Relaxed structures: LaRh2B2N

In LaRh2B2N, one N atom in 5 was replaced by O, S or Cl. All runs used one cell of 30 atoms, in which the atoms and the lattice relaxed.

LaRh2B2N (I4/mmm), relaxed in PBEsol:
{"group": "I4/mmm", "cell": {"a": 3.864, "c": 9.909}, "sites": [["B", "4e", 0, 0, 0.3532], ["La", "2a", 0, 0, 0], ["N", "2b", 0, 0, 0.5], ["Rh", "4d", 0, 0.5, 0.25]]}

LaRh2B2N (I4/mmm), relaxed in r2SCAN+D3(BJ)-ATM:
{"group": "I4/mmm", "cell": {"a": 3.895, "c": 9.885}, "sites": [["B", "4e", 0, 0, 0.3531], ["La", "2a", 0, 0, 0], ["N", "2b", 0, 0, 0.5], ["Rh", "4d", 0, 0.5, 0.25]]}

LaRh2B2N (I4/mmm), relaxed in HSE06:
{"group": "I4/mmm", "cell": {"a": 3.899, "c": 9.79}, "sites": [["B", "4e", 0, 0, 0.3519], ["La", "2a", 0, 0, 0], ["N", "2b", 0, 0, 0.5], ["Rh", "4d", 0, 0.5, 0.25]]}

LaRh2B2N (I4/mmm), relaxed in HISS:
{"group": "I4/mmm", "cell": {"a": 3.904, "c": 9.701}, "sites": [["B", "4e", 0, 0, 0.3511], ["La", "2a", 0, 0, 0], ["N", "2b", 0, 0, 0.5], ["Rh", "4d", 0, 0.5, 0.25]]}

O substituting for N in LaRh2B2N (I4/mmm), 1 in 5, relaxed in r2SCAN:
{"group": "I4/m", "cell": {"a": 8.724, "c": 9.925}, "sites": [["B", "4e", 0, 0, 0.1552], ["B", "16i", 0.0997, 0.3001, 0.3531], ["La", "2b", 0, 0, 0.5], ["La", "8h", 0.1006, 0.3024, 0], ["N", "8h", 0.098, 0.2989, 0.5], ["O", "2a", 0, 0, 0], ["Rh", "4d", 0, 0.5, 0.25], ["Rh", "16i", 0.1001, 0.8003, 0.2482]]}

O substituting for N in LaRh2B2N (I4/mmm), 1 in 5, relaxed in PBEsol:
{"group": "I4/m", "cell": {"a": 8.64, "c": 9.915}, "sites": [["B", "4e", 0, 0, 0.1535], ["B", "16i", 0.0997, 0.2999, 0.3529], ["La", "2b", 0, 0, 0.5], ["La", "8h", 0.101, 0.3031, 0], ["N", "8h", 0.098, 0.299, 0.5], ["O", "2a", 0, 0, 0], ["Rh", "4d", 0, 0.5, 0.25], ["Rh", "16i", 0.1001, 0.8003, 0.2482]]}

O substituting for N in LaRh2B2N (I4/mmm), 1 in 5, relaxed in r2SCAN+D3(BJ)-ATM:
{"group": "I4/m", "cell": {"a": 8.703, "c": 9.906}, "sites": [["B", "4e", 0, 0, 0.155], ["B", "16i", 0.0997, 0.3, 0.353], ["La", "2b", 0, 0, 0.5], ["La", "8h", 0.1006, 0.3024, 0], ["N", "8h", 0.098, 0.2988, 0.5], ["O", "2a", 0, 0, 0], ["Rh", "4d", 0, 0.5, 0.25], ["Rh", "16i", 0.1001, 0.8003, 0.2482]]}

O substituting for N in LaRh2B2N (I4/mmm), 1 in 5, relaxed in HSE06:
{"group": "I4/m", "cell": {"a": 8.712, "c": 9.802}, "sites": [["B", "4e", 0, 0, 0.1551], ["B", "16i", 0.0997, 0.2999, 0.3515], ["La", "2b", 0, 0, 0.5], ["La", "8h", 0.1011, 0.3034, 0], ["N", "8h", 0.098, 0.2987, 0.5], ["O", "2a", 0, 0, 0], ["Rh", "4d", 0, 0.5, 0.25], ["Rh", "16i", 0.1, 0.8005, 0.248]]}

O substituting for N in LaRh2B2N (I4/mmm), 1 in 5, relaxed in HISS:
{"group": "I4/m", "cell": {"a": 8.722, "c": 9.716}, "sites": [["B", "4e", 0, 0, 0.156], ["B", "16i", 0.0997, 0.2999, 0.3509], ["La", "2b", 0, 0, 0.5], ["La", "8h", 0.1011, 0.3033, 0], ["N", "8h", 0.098, 0.2986, 0.5], ["O", "2a", 0, 0, 0], ["Rh", "4d", 0, 0.5, 0.25], ["Rh", "16i", 0.1, 0.8005, 0.248]]}

S substituting for N in LaRh2B2N (I4/mmm), 1 in 5, relaxed in r2SCAN:
{"group": "I4/m", "cell": {"a": 8.756, "c": 10.224}, "sites": [["B", "4e", 0, 0, 0.2068], ["B", "16i", 0.1015, 0.3031, 0.3571], ["La", "2b", 0, 0, 0.5], ["La", "8h", 0.1049, 0.3091, 0], ["N", "8h", 0.1055, 0.3065, 0.5], ["Rh", "4d", 0, 0.5, 0.25], ["Rh", "16i", 0.1015, 0.7963, 0.2572], ["S", "2a", 0, 0, 0]]}

S substituting for N in LaRh2B2N (I4/mmm), 1 in 5, relaxed in PBEsol:
{"group": "I4/m", "cell": {"a": 8.68, "c": 10.172}, "sites": [["B", "4e", 0, 0, 0.2031], ["B", "16i", 0.1013, 0.3026, 0.3565], ["La", "2b", 0, 0, 0.5], ["La", "8h", 0.1045, 0.3092, 0], ["N", "8h", 0.1048, 0.3049, 0.5], ["Rh", "4d", 0, 0.5, 0.25], ["Rh", "16i", 0.1015, 0.7962, 0.2563], ["S", "2a", 0, 0, 0]]}

S substituting for N in LaRh2B2N (I4/mmm), 1 in 5, relaxed in r2SCAN+D3(BJ)-ATM:
{"group": "I4/m", "cell": {"a": 8.734, "c": 10.2}, "sites": [["B", "4e", 0, 0, 0.206], ["B", "16i", 0.1015, 0.303, 0.357], ["La", "2b", 0, 0, 0.5], ["La", "8h", 0.1049, 0.3092, 0], ["N", "8h", 0.1055, 0.3062, 0.5], ["Rh", "4d", 0, 0.5, 0.25], ["Rh", "16i", 0.1015, 0.7963, 0.2571], ["S", "2a", 0, 0, 0]]}

S substituting for N in LaRh2B2N (I4/mmm), 1 in 5, relaxed in HSE06:
{"group": "I4/m", "cell": {"a": 8.74, "c": 10.103}, "sites": [["B", "4e", 0, 0, 0.2085], ["B", "16i", 0.1013, 0.3029, 0.3557], ["La", "2b", 0, 0, 0.5], ["La", "8h", 0.1051, 0.3095, 0], ["N", "8h", 0.1047, 0.3055, 0.5], ["Rh", "4d", 0, 0.5, 0.25], ["Rh", "16i", 0.1015, 0.7967, 0.2563], ["S", "2a", 0, 0, 0]]}

S substituting for N in LaRh2B2N (I4/mmm), 1 in 5, relaxed in HISS:
{"group": "I4/m", "cell": {"a": 8.746, "c": 10.024}, "sites": [["B", "4e", 0, 0, 0.21], ["B", "16i", 0.1014, 0.3028, 0.3551], ["La", "2b", 0, 0, 0.5], ["La", "8h", 0.1051, 0.3097, 0], ["N", "8h", 0.1046, 0.3054, 0.5], ["Rh", "4d", 0, 0.5, 0.25], ["Rh", "16i", 0.1014, 0.797, 0.256], ["S", "2a", 0, 0, 0]]}

Cl substituting for N in LaRh2B2N (I4/mmm), 1 in 5, relaxed in r2SCAN:
{"group": "I4/m", "cell": {"a": 8.744, "c": 10.344}, "sites": [["B", "4e", 0, 0, 0.2269], ["B", "16i", 0.1016, 0.3049, 0.3584], ["Cl", "2a", 0, 0, 0], ["La", "2b", 0, 0, 0.5], ["La", "8h", 0.1055, 0.3111, 0], ["N", "8h", 0.1053, 0.3078, 0.5], ["Rh", "4d", 0, 0.5, 0.25], ["Rh", "16i", 0.1022, 0.7954, 0.2591]]}

Cl substituting for N in LaRh2B2N (I4/mmm), 1 in 5, relaxed in PBEsol:
{"group": "I4/m", "cell": {"a": 8.672, "c": 10.259}, "sites": [["B", "4e", 0, 0, 0.2199], ["B", "16i", 0.1011, 0.3039, 0.3575], ["Cl", "2a", 0, 0, 0], ["La", "2b", 0, 0, 0.5], ["La", "8h", 0.1047, 0.3107, 0], ["N", "8h", 0.1038, 0.3059, 0.5], ["Rh", "4d", 0, 0.5, 0.25], ["Rh", "16i", 0.1021, 0.7953, 0.2575]]}

Cl substituting for N in LaRh2B2N (I4/mmm), 1 in 5, relaxed in r2SCAN+D3(BJ)-ATM:
{"group": "I4/m", "cell": {"a": 8.724, "c": 10.311}, "sites": [["B", "4e", 0, 0, 0.2254], ["B", "16i", 0.1016, 0.3047, 0.3582], ["Cl", "2a", 0, 0, 0], ["La", "2b", 0, 0, 0.5], ["La", "8h", 0.1053, 0.311, 0], ["N", "8h", 0.1052, 0.3074, 0.5], ["Rh", "4d", 0, 0.5, 0.25], ["Rh", "16i", 0.1021, 0.7954, 0.2587]]}

Cl substituting for N in LaRh2B2N (I4/mmm), 1 in 5, relaxed in HSE06:
{"group": "I4/m", "cell": {"a": 8.728, "c": 10.214}, "sites": [["B", "4e", 0, 0, 0.2263], ["B", "16i", 0.1014, 0.3043, 0.3569], ["Cl", "2a", 0, 0, 0], ["La", "2b", 0, 0, 0.5], ["La", "8h", 0.1053, 0.3115, 0], ["N", "8h", 0.1047, 0.3072, 0.5], ["Rh", "4d", 0, 0.5, 0.25], ["Rh", "16i", 0.102, 0.796, 0.258]]}

Cl substituting for N in LaRh2B2N (I4/mmm), 1 in 5, relaxed in HISS:
{"group": "I4/m", "cell": {"a": 8.732, "c": 10.141}, "sites": [["B", "4e", 0, 0, 0.2279], ["B", "16i", 0.1015, 0.3043, 0.3563], ["Cl", "2a", 0, 0, 0], ["La", "2b", 0, 0, 0.5], ["La", "8h", 0.1052, 0.3116, 0], ["N", "8h", 0.1047, 0.3072, 0.5], ["Rh", "4d", 0, 0.5, 0.25], ["Rh", "16i", 0.1018, 0.7964, 0.2578]]}
